Relaxed structures: SrMgAg5

One point defect at a time was put into SrMgAg5: Ag vacancy (11-fold site); Sr interstitial; H interstitial. The perfect cell has 28 atoms. Its lattice was held, and the atoms relaxed.

A neutral Ag vacancy (11-fold site) in SrMgAg5 (I-4m2), 28-atom cell, relaxed in r2SCAN:
27
Lattice="0 7.2643 5.4859 7.2643 0 -5.4859 0 7.2643 -5.4859" pbc="T T T"
Ag 5.858 5.871 -8.271
Ag 5.853 8.685 -8.226
Ag 7.245 3.652 -6.868
Mg 3.668 7.24 -6.861
Ag 5.05 2.216 -5.483
Ag 5.014 5.014 -5.486
Sr 7.233 7.233 -5.486
Ag 4.993 9.465 -5.48
Mg 7.24 3.668 -4.111
Ag 3.652 7.245 -4.104
Mg 7.258 10.913 -4.121
Sr 3.609 10.867 -2.785
Sr 3.603 3.609 -2.701
Ag 1.412 5.848 -2.743
Ag 5.871 5.858 -2.701
Ag 5.848 8.676 -2.742
Ag 1.385 8.638 -2.641
Mg 3.648 7.258 -1.365
Ag 0.004 10.893 -1.37
Sr 0.154 0.154 0
Ag 2.201 4.993 -0.006
Ag 5.064 5.064 0
Ag 2.238 9.503 0
Ag 2.216 12.314 -0.003
Ag 3.629 7.269 1.37
Ag 1.373 8.649 2.641
Ag 1.42 5.853 2.74

A neutral Ag vacancy (11-fold site) in SrMgAg5 (I-4m2), 28-atom cell, relaxed in PBEsol:
27
Lattice="0 7.183 5.4209 7.183 0 -5.4209 0 7.183 -5.4209" pbc="T T T"
Ag 5.789 5.808 -8.168
Ag 5.786 8.59 -8.126
Ag 7.157 3.608 -6.792
Mg 3.617 7.17 -6.774
Ag 4.995 2.19 -5.417
Ag 4.964 4.964 -5.421
Sr 7.159 7.159 -5.421
Ag 4.927 9.362 -5.412
Mg 7.17 3.617 -4.068
Mg 7.174 10.79 -4.076
Ag 3.608 7.157 -4.049
Sr 3.568 3.573 -2.68
Ag 1.394 5.777 -2.708
Ag 5.808 5.789 -2.674
Ag 5.777 8.577 -2.713
Sr 3.573 10.751 -2.741
Ag 1.377 8.542 -2.618
Ag 0.003 10.769 -1.357
Mg 3.607 7.174 -1.345
Sr 0.147 0.147 0
Ag 2.179 4.927 -0.009
Ag 5.011 5.011 0
Ag 2.214 9.397 0
Ag 2.19 12.178 -0.004
Ag 3.586 7.186 1.357
Ag 1.359 8.56 2.618
Ag 1.407 5.786 2.705

A neutral Sr interstitial in SrMgAg5 (I-4m2), 28-atom cell, relaxed in r2SCAN:
{"group": "I-42m", "cell": {"a": 10.273, "c": 10.972}, "sites": [["Ag", "8f", 0, 0.2866, 0], ["Ag", "8g", 0, 0.3333, 0.5], ["Ag", "8i", 0.2318, 0.2318, 0.8686], ["Ag", "16j", 0.0109, 0.2145, 0.2813], ["Mg", "8i", 0.2487, 0.2487, 0.12], ["Sr", "2b", 0, 0, 0.5], ["Sr", "4d", 0, 0.5, 0.25], ["Sr", "4e", 0, 0, 0.1242]]}

A neutral Sr interstitial in SrMgAg5 (I-4m2), 28-atom cell, relaxed in PBEsol:
{"group": "I-42m", "cell": {"a": 10.158, "c": 10.842}, "sites": [["Ag", "8f", 0, 0.2859, 0], ["Ag", "8g", 0, 0.333, 0.5], ["Ag", "8i", 0.233, 0.233, 0.8687], ["Ag", "16j", 0.01, 0.2143, 0.2796], ["Mg", "8i", 0.2489, 0.2489, 0.1196], ["Sr", "2b", 0, 0, 0.5], ["Sr", "4d", 0, 0.5, 0.25], ["Sr", "4e", 0, 0, 0.1232]]}

A neutral H interstitial in SrMgAg5 (I-4m2), 28-atom cell, relaxed in r2SCAN:
{"group": "I-42m", "cell": {"a": 10.273, "c": 10.972}, "sites": [["Ag", "8f", 0, 0.1979, 0], ["Ag", "8g", 0, 0.1931, 0.5], ["Ag", "8i", 0.2482, 0.2482, 0.6251], ["Ag", "16j", 0.0002, 0.3062, 0.2483], ["H", "2a", 0, 0, 0], ["Mg", "8i", 0.2487, 0.2487, 0.375], ["Sr", "4c", 0, 0.5, 0], ["Sr", "4e", 0, 0, 0.2457]]}

A neutral H interstitial in SrMgAg5 (I-4m2), 28-atom cell, relaxed in PBEsol:
{"group": "I-42m", "cell": {"a": 10.158, "c": 10.842}, "sites": [["Ag", "8f", 0, 0.1974, 0], ["Ag", "8g", 0, 0.1935, 0.5], ["Ag", "8i", 0.2484, 0.2484, 0.6251], ["Ag", "16j", 0.0003, 0.306, 0.2486], ["H", "2a", 0, 0, 0], ["Mg", "8i", 0.249, 0.249, 0.3749], ["Sr", "4c", 0, 0.5, 0], ["Sr", "4e", 0, 0, 0.2471]]}
